Relaxed structures from a DFT study of O on As's site at the Ga core of the 30° Shockley partial in GaAs (F-43m)

They can include metastable forms and reference structures, such as a clean host or a free molecule. Learned potentials proposed many of the starting structures, and made any amorphous part.

The defect in the dipole's cell (As287Ga288O, charge -1), relaxed in r2SCAN:
576
Lattice="21.4436 -19.6645 0.9696 20.3312 19.6645 -0.8532 0 0 16.0337" pbc="T T T"
As 12.498 9.413 -0.38
Ga 14.827 10.245 -0.269
Ga 28.733 10.224 -0.278
As 14.841 12.715 -0.273
As 17.206 6.128 -0.193
Ga 19.528 6.938 -0.155
Ga 26.473 6.935 -0.194
As 19.497 9.39 -0.173
As 26.436 9.388 -0.204
Ga 21.813 10.205 -0.161
Ga 17.177 13.507 -0.165
Ga 24.117 13.476 -0.152
As 21.93 2.849 -0.07
Ga 17.272 3.678 -0.121
Ga 24.237 3.667 -0.09
As 24.166 6.12 -0.148
As 21.808 12.66 -0.131
As 24.134 15.931 -0.079
As 17.228 15.966 -0.093
Ga 22.051 0.397 0.047
Ga 19.56 16.786 -0.042
As 12.973 -0.454 0.144
Ga 15.223 0.413 0.054
Ga 26.897 -2.856 0.221
Ga 12.993 -2.914 0.291
As 31.657 -3.585 0.375
Ga 10.735 -6.3 0.478
Ga 31.633 -6.064 0.472
As 10.76 -3.89 0.481
As 8.398 -7.005 0.601
Ga 6.097 -2.903 0.721
Ga 34.009 -2.764 0.76
As 6.128 -0.427 0.86
Ga 3.885 0.441 0.966
As 41.151 -0.411 1.077
Ga 38.84 0.425 1.118
As 34.136 -0.318 1.194
As 4.212 2.883 1.208
Ga 6.573 3.685 1.268
As 6.635 6.143 1.367
Ga 34.488 3.789 1.541
As 34.525 6.225 1.565
Ga 8.981 6.93 1.55
Ga 11.332 10.256 1.6
As 11.428 2.81 1.68
As 32.196 3.009 1.705
As 13.694 6.13 1.71
Ga 29.919 7.004 1.696
As 16.001 9.411 1.749
As 29.898 9.444 1.71
As 9.576 -0.616 1.77
Ga 13.748 3.675 1.792
As 27.635 6.132 1.804
Ga 16.022 6.951 1.787
As 22.972 9.386 1.84
Ga 18.328 10.22 1.819
Ga 25.281 10.2 1.809
As 18.334 12.677 1.844
As 25.268 12.653 1.835
As 18.449 2.851 1.906
As 25.401 2.852 1.92
Ga 20.763 3.666 1.922
Ga 27.7 3.672 1.865
As 20.694 6.118 1.858
Ga 23.008 6.932 1.857
Ga 20.655 13.492 1.878
As 30.048 -0.411 1.989
Ga 25.553 0.399 2.016
As 20.695 15.949 1.957
Ga 23.012 16.774 1.951
As 16.293 -0.414 2.114
As 23.246 -0.42 2.051
Ga 11.765 0.397 2.077
Ga 18.596 0.404 2.07
As 18.716 -16.781 2.219
Ga 21.031 -15.962 2.182
As 21.061 -3.683 2.188
Ga 16.42 -2.865 2.218
Ga 23.377 -2.872 2.186
As 21.103 -13.503 2.258
Ga 16.505 -12.659 2.325
Ga 23.422 -12.687 2.265
As 16.509 -10.208 2.346
As 23.453 -10.229 2.29
Ga 18.818 -9.399 2.296
Ga 25.778 -9.416 2.329
As 25.776 -6.959 2.301
As 18.799 -6.946 2.277
Ga 21.113 -6.135 2.256
As 14.124 -3.697 2.311
As 28.068 -3.682 2.276
Ga 30.391 -2.825 2.308
Ga 14.163 -6.151 2.36
Ga 28.102 -6.137 2.367
Ga 9.557 -3.005 2.412
Ga 32.177 0.657 2.384
As 30.452 -10.26 2.473
Ga 11.882 -9.428 2.486
As 11.866 -6.986 2.507
As 32.798 -6.935 2.512
Ga 7.239 -6.201 2.62
Ga 35.136 -6.129 2.706
As 7.252 -3.755 2.672
As 35.18 -3.668 2.761
Ga 7.476 0.414 2.751
Ga 37.535 -2.882 2.904
As 2.796 -0.423 2.967
Ga 0.501 0.42 3.021
As 37.764 -0.429 3.137
Ga 35.482 0.381 3.207
As 7.788 2.825 3.262
As 35.609 2.866 3.483
Ga 10.166 3.584 3.605
As 10.163 6.068 3.588
Ga 33.386 7 3.595
As 12.497 9.399 3.631
Ga 31.096 3.848 3.723
As 31.059 6.265 3.704
Ga 12.495 6.927 3.688
Ga 14.83 10.218 3.744
Ga 28.746 10.222 3.736
As 14.935 2.852 3.84
As 17.201 6.117 3.805
Ga 19.522 6.936 3.85
Ga 26.481 6.942 3.815
As 19.496 9.391 3.825
As 26.441 9.396 3.805
Ga 21.813 10.21 3.844
As 14.846 12.68 3.754
As 21.937 2.849 3.938
As 28.855 2.857 3.864
Ga 17.265 3.665 3.885
Ga 24.243 3.664 3.921
As 24.174 6.119 3.861
As 21.816 12.669 3.871
Ga 17.177 13.489 3.855
Ga 24.13 13.488 3.854
As 17.223 15.944 3.944
As 24.174 15.949 3.924
Ga 28.931 0.376 4.018
Ga 19.549 16.773 3.981
As 19.791 -0.418 4.067
As 26.646 -0.427 4.074
Ga 15.068 0.41 4.086
Ga 22.092 0.399 4.052
As 22.168 -16.785 4.182
Ga 17.57 -15.963 4.246
Ga 24.498 -15.958 4.189
As 17.591 -3.686 4.219
As 24.543 -3.695 4.216
Ga 19.896 -2.869 4.185
Ga 26.863 -2.873 4.247
As 12.739 -0.432 4.199
As 17.638 -13.502 4.314
As 24.579 -13.502 4.272
Ga 19.948 -12.686 4.273
Ga 26.911 -12.69 4.331
As 19.968 -10.227 4.298
As 26.951 -10.228 4.347
Ga 22.284 -9.413 4.291
As 15.336 -6.958 4.348
As 22.273 -6.957 4.27
Ga 17.641 -6.139 4.284
Ga 24.594 -6.148 4.29
Ga 12.945 -2.88 4.303
Ga 15.357 -9.408 4.365
As 29.303 -6.94 4.397
As 31.663 -3.591 4.381
As 13.054 -10.229 4.458
Ga 29.286 -9.412 4.451
Ga 10.675 -6.136 4.498
Ga 31.635 -6.073 4.481
As 10.639 -3.655 4.505
As 8.389 -6.992 4.612
Ga 6.161 -2.902 4.721
Ga 34.046 -2.841 4.793
As 6.381 -0.436 4.82
Ga 4.042 0.414 4.946
Ga 32.27 0.642 4.868
As 41.128 -0.427 5.128
Ga 38.842 0.415 5.206
As 4.23 2.869 5.21
As 34.391 -0.436 5.269
Ga 6.583 3.67 5.263
As 6.64 6.131 5.365
Ga 34.521 3.735 5.532
As 34.541 6.184 5.571
Ga 8.982 6.922 5.552
Ga 11.329 10.244 5.608
As 11.384 2.783 5.711
As 32.236 2.964 5.668
As 13.681 6.105 5.723
Ga 29.923 6.992 5.742
As 16.011 9.367 5.747
As 29.9 9.435 5.732
Ga 13.726 3.645 5.809
As 27.633 6.133 5.817
Ga 16.02 6.917 5.791
As 22.966 9.385 5.846
Ga 18.332 10.2 5.825
Ga 25.275 10.195 5.818
As 25.258 12.646 5.848
As 25.399 2.849 5.936
As 18.451 2.855 5.912
Ga 20.765 3.667 5.929
Ga 27.698 3.675 5.856
As 20.692 6.12 5.864
Ga 23.006 6.931 5.861
As 18.347 12.656 5.85
Ga 20.662 13.487 5.884
Ga 23.024 16.78 5.947
As 30.267 -0.359 5.98
Ga 18.614 0.407 6.044
As 20.712 15.944 5.962
As 16.317 -0.419 6.061
As 23.227 -0.424 6.09
Ga 25.526 0.396 6.078
As 18.698 -16.788 6.242
Ga 21.014 -15.963 6.201
As 21.054 -3.687 6.205
Ga 16.421 -2.871 6.211
Ga 23.369 -2.875 6.205
As 21.095 -13.505 6.272
Ga 16.508 -12.673 6.341
Ga 23.413 -12.683 6.276
As 23.449 -10.226 6.299
Ga 18.816 -9.407 6.31
Ga 25.776 -9.413 6.34
As 18.795 -6.952 6.292
As 25.779 -6.954 6.309
Ga 21.108 -6.14 6.27
As 14.127 -3.704 6.288
As 28.083 -3.668 6.28
Ga 30.411 -2.8 6.31
Ga 11.625 0.385 6.272
As 16.508 -10.219 6.361
As 11.87 -6.998 6.447
Ga 14.167 -6.157 6.353
Ga 28.108 -6.129 6.374
As 30.45 -10.269 6.48
Ga 11.884 -9.441 6.462
As 32.791 -6.95 6.522
Ga 7.229 -6.212 6.638
Ga 9.521 -3.003 6.628
Ga 35.134 -6.166 6.729
As 7.222 -3.771 6.715
As 35.172 -3.714 6.804
Ga 37.516 -2.893 6.937
As 2.818 -0.416 6.93
Ga 7.334 0.431 6.946
Ga 0.509 0.414 7.026
As 37.692 -0.437 7.204
As 9.508 -0.61 7.254
As 7.749 2.849 7.289
Ga 35.404 0.412 7.389
As 35.582 2.879 7.541
Ga 10.142 3.598 7.627
As 10.151 6.074 7.599
Ga 33.392 6.98 7.603
As 12.497 9.389 7.638
Ga 31.131 3.693 7.736
As 31.093 6.157 7.709
Ga 12.488 6.922 7.697
Ga 14.845 10.166 7.738
Ga 28.731 10.223 7.742
As 14.881 12.605 7.732
As 14.955 2.851 7.848
As 17.203 6.127 7.822
Ga 26.471 6.932 7.826
As 19.493 9.39 7.84
As 26.433 9.386 7.813
As 21.931 2.848 7.95
As 28.846 2.876 7.871
Ga 17.271 3.678 7.894
Ga 24.239 3.664 7.932
As 24.164 6.118 7.871
Ga 19.524 6.938 7.859
Ga 21.809 10.205 7.854
As 21.805 12.66 7.885
Ga 17.192 13.47 7.858
Ga 24.114 13.476 7.864
As 17.261 15.922 7.936
As 24.132 15.93 7.938
Ga 29.082 0.435 7.986
Ga 19.572 16.778 7.985
As 19.749 -0.415 8.086
As 26.764 -0.412 8.066
Ga 15.22 0.413 8.069
Ga 22.058 0.396 8.076
As 22.164 -16.791 8.192
Ga 24.497 -15.965 8.192
As 17.573 -3.682 8.23
As 24.559 -3.685 8.225
Ga 19.881 -2.866 8.196
As 12.971 -0.454 8.159
Ga 17.558 -15.985 8.284
As 17.634 -13.516 8.333
As 24.576 -13.509 8.274
Ga 19.94 -12.692 8.289
Ga 26.911 -12.705 8.333
As 19.97 -10.231 8.309
Ga 22.285 -9.412 8.303
As 22.28 -6.956 8.279
Ga 17.627 -6.137 8.294
Ga 24.601 -6.141 8.299
Ga 12.991 -2.914 8.306
Ga 26.884 -2.864 8.254
As 26.946 -10.242 8.354
Ga 15.343 -9.409 8.372
As 15.319 -6.955 8.358
As 29.29 -6.956 8.405
As 31.627 -3.623 8.388
As 13.037 -10.226 8.463
Ga 29.278 -9.425 8.457
Ga 10.732 -6.298 8.493
Ga 31.617 -6.094 8.488
As 10.758 -3.889 8.495
As 8.395 -7.006 8.617
Ga 6.094 -2.902 8.738
Ga 33.989 -2.867 8.803
As 6.124 -0.428 8.877
Ga 3.88 0.437 8.987
As 41.112 -0.419 9.155
As 4.207 2.879 9.227
Ga 38.773 0.4 9.265
Ga 6.569 3.68 9.285
As 34.259 -0.494 9.378
As 6.629 6.136 9.385
As 34.542 6.167 9.584
Ga 8.975 6.918 9.568
Ga 11.323 10.232 9.615
As 11.427 2.808 9.697
Ga 34.56 3.705 9.663
As 13.693 6.125 9.729
Ga 29.928 6.99 9.709
As 29.901 9.434 9.721
As 9.575 -0.616 9.78
As 32.246 2.951 9.756
Ga 13.746 3.672 9.81
As 27.639 6.131 9.821
Ga 16.024 6.939 9.813
As 16.004 9.392 9.782
Ga 18.329 10.207 9.842
Ga 25.277 10.2 9.824
As 18.445 2.855 9.924
As 25.407 2.851 9.941
Ga 20.76 3.669 9.939
Ga 27.706 3.672 9.89
As 20.689 6.121 9.875
Ga 23.003 6.934 9.872
As 22.967 9.387 9.856
As 18.341 12.661 9.874
As 25.265 12.652 9.851
Ga 20.658 13.486 9.899
As 20.703 15.941 9.982
Ga 23.016 16.771 9.972
As 16.289 -0.413 10.129
As 23.266 -0.417 10.079
As 30.163 -0.392 10.058
Ga 11.763 0.396 10.092
Ga 18.591 0.408 10.086
Ga 25.583 0.398 10.06
Ga 21 -15.977 10.216
As 21.062 -3.681 10.207
Ga 16.418 -2.865 10.234
Ga 23.378 -2.869 10.21
As 18.682 -16.797 10.285
As 21.094 -13.514 10.282
Ga 23.413 -12.693 10.284
As 23.45 -10.233 10.308
Ga 18.816 -9.403 10.315
Ga 25.775 -9.417 10.347
As 25.777 -6.959 10.318
As 18.8 -6.948 10.294
Ga 21.113 -6.135 10.275
As 14.123 -3.697 10.325
As 28.077 -3.677 10.294
Ga 30.407 -2.826 10.339
Ga 16.499 -12.668 10.353
As 16.508 -10.214 10.362
Ga 14.162 -6.151 10.373
Ga 28.104 -6.134 10.384
Ga 9.555 -3.004 10.426
As 30.444 -10.275 10.49
Ga 11.883 -9.431 10.491
As 11.866 -6.987 10.516
As 32.792 -6.969 10.521
Ga 32.353 0.596 10.478
Ga 7.236 -6.2 10.635
Ga 35.16 -6.274 10.69
As 35.247 -3.876 10.69
As 7.25 -3.755 10.688
Ga 7.48 0.414 10.764
Ga 37.552 -2.92 10.916
As 2.804 -0.427 10.994
Ga 0.51 0.412 11.057
As 37.55 -0.463 11.264
As 7.79 2.826 11.277
As 35.614 2.682 11.576
Ga 10.167 3.584 11.623
As 10.163 6.067 11.606
Ga 33.396 7.01 11.588
Ga 31.111 3.834 11.734
As 31.072 6.256 11.713
Ga 12.494 6.926 11.708
As 12.497 9.397 11.651
Ga 28.746 10.224 11.743
As 17.198 6.121 11.835
Ga 26.479 6.945 11.827
As 26.441 9.398 11.819
Ga 14.832 10.21 11.78
As 14.849 12.665 11.789
Ga 35.075 -0.519 11.881
As 14.934 2.853 11.859
As 28.868 2.865 11.888
Ga 17.263 3.669 11.908
Ga 24.24 3.668 11.935
As 24.172 6.123 11.875
Ga 19.521 6.936 11.871
As 19.495 9.39 11.851
Ga 21.813 10.208 11.864
As 21.818 12.665 11.893
Ga 17.178 13.481 11.881
Ga 24.131 13.486 11.872
As 24.177 15.945 11.944
As 21.935 2.852 11.953
As 17.225 15.931 11.971
Ga 19.545 16.771 11.999
As 19.787 -0.415 12.081
As 26.722 -0.411 12.109
Ga 15.065 0.41 12.103
Ga 22.087 0.402 12.063
Ga 29.033 0.392 12.076
As 22.169 -16.79 12.204
Ga 24.496 -15.958 12.207
As 17.59 -3.683 12.235
As 24.56 -3.684 12.235
Ga 19.894 -2.866 12.201
As 12.737 -0.432 12.215
Ga 17.474 -15.962 12.295
As 17.638 -13.497 12.339
As 24.579 -13.501 12.289
Ga 19.942 -12.681 12.294
Ga 26.911 -12.686 12.348
As 19.972 -10.221 12.316
Ga 22.287 -9.406 12.309
As 22.28 -6.95 12.287
Ga 17.641 -6.135 12.298
Ga 24.602 -6.138 12.308
Ga 12.944 -2.88 12.318
Ga 26.885 -2.862 12.268
As 26.955 -10.224 12.364
Ga 15.357 -9.4 12.376
As 15.335 -6.952 12.362
As 29.317 -6.929 12.408
As 31.722 -3.568 12.369
As 13.054 -10.22 12.461
Ga 29.29 -9.403 12.465
Ga 10.675 -6.135 12.509
Ga 31.653 -6.05 12.484
As 10.638 -3.654 12.519
As 8.389 -6.991 12.624
Ga 34.14 -2.765 12.554
Ga 6.165 -2.902 12.74
As 6.4 -0.438 12.836
Ga 4.067 0.414 12.956
Ga 32.573 0.725 13.016
As 41.108 -0.427 13.147
Ga 38.805 0.401 13.204
As 4.24 2.871 13.223
Ga 6.589 3.676 13.278
As 6.646 6.138 13.38
Ga 34.571 3.835 13.457
O 34.362 0.295 13.592
As 34.542 6.263 13.585
Ga 8.987 6.933 13.568
Ga 11.334 10.266 13.622
As 11.386 2.785 13.729
As 32.277 3.055 13.703
As 13.682 6.11 13.743
Ga 29.92 7.006 13.738
As 29.899 9.445 13.739
Ga 13.727 3.648 13.829
As 27.632 6.141 13.828
Ga 16.016 6.931 13.823
As 16.004 9.387 13.792
Ga 25.278 10.196 13.834
As 18.451 2.855 13.93
As 25.396 2.854 13.946
Ga 20.764 3.668 13.945
Ga 27.692 3.684 13.867
As 20.693 6.12 13.882
Ga 23.007 6.932 13.877
As 22.968 9.385 13.864
Ga 18.331 10.204 13.852
As 25.261 12.646 13.866
As 18.344 12.658 13.88
Ga 20.661 13.486 13.904
As 30.425 -0.315 14.031
As 20.71 15.943 13.979
Ga 23.024 16.779 13.965
As 16.314 -0.418 14.077
As 23.225 -0.42 14.094
Ga 18.609 0.407 14.058
Ga 25.522 0.4 14.073
As 18.701 -16.789 14.244
Ga 21.008 -15.959 14.214
As 21.059 -3.68 14.22
Ga 16.421 -2.869 14.227
Ga 23.374 -2.87 14.218
As 21.101 -13.499 14.287
Ga 23.418 -12.676 14.292
Ga 16.513 -12.631 14.346
As 23.458 -10.218 14.315
Ga 18.824 -9.388 14.324
As 18.801 -6.938 14.307
As 25.796 -6.94 14.325
Ga 21.114 -6.132 14.285
As 14.126 -3.702 14.304
As 28.13 -3.645 14.29
Ga 30.473 -2.764 14.309
Ga 11.627 0.386 14.291
As 16.516 -10.186 14.376
Ga 25.784 -9.401 14.356
Ga 14.168 -6.154 14.368
Ga 28.129 -6.11 14.385
As 30.456 -10.255 14.495
Ga 11.884 -9.433 14.468
As 11.87 -6.992 14.459
As 32.795 -6.921 14.533
Ga 9.524 -3.004 14.646
Ga 7.232 -6.213 14.654
Ga 35.115 -6.069 14.715
As 7.226 -3.772 14.733
As 35.132 -3.587 14.733
Ga 37.483 -2.847 14.927
As 2.845 -0.417 14.933
Ga 0.548 0.419 15.004
Ga 7.342 0.435 14.965
As 37.556 -0.376 15.165
Ga 35.264 0.625 15.214
As 9.512 -0.611 15.276
As 7.754 2.854 15.306
As 35.593 3.026 15.52
Ga 10.146 3.606 15.644
As 10.156 6.085 15.616
Ga 33.378 7.024 15.607
Ga 31.1 3.753 15.724
As 31.078 6.204 15.719
Ga 12.492 6.939 15.714
Ga 29.059 0.43 15.942
As 14.956 2.851 15.866
As 28.836 2.881 15.875
As 19.745 -0.415 16.097
As 26.742 -0.407 16.056
As 22.182 -16.785 16.195
Ga 24.51 -15.958 16.203
As 17.574 -3.678 16.246
As 24.57 -3.68 16.236
Ga 19.882 -2.866 16.21
Ga 17.589 -15.934 16.271
As 17.647 -13.476 16.336
As 24.586 -13.501 16.288
Ga 19.954 -12.669 16.299
Ga 26.919 -12.696 16.349
As 19.979 -10.213 16.323
Ga 22.294 -9.402 16.317
As 22.287 -6.947 16.294
Ga 17.629 -6.131 16.31
Ga 24.609 -6.134 16.312
As 26.956 -10.231 16.37
Ga 15.345 -9.396 16.389
As 15.32 -6.945 16.376
As 29.304 -6.935 16.422
As 13.032 -10.193 16.481
Ga 29.289 -9.409 16.473
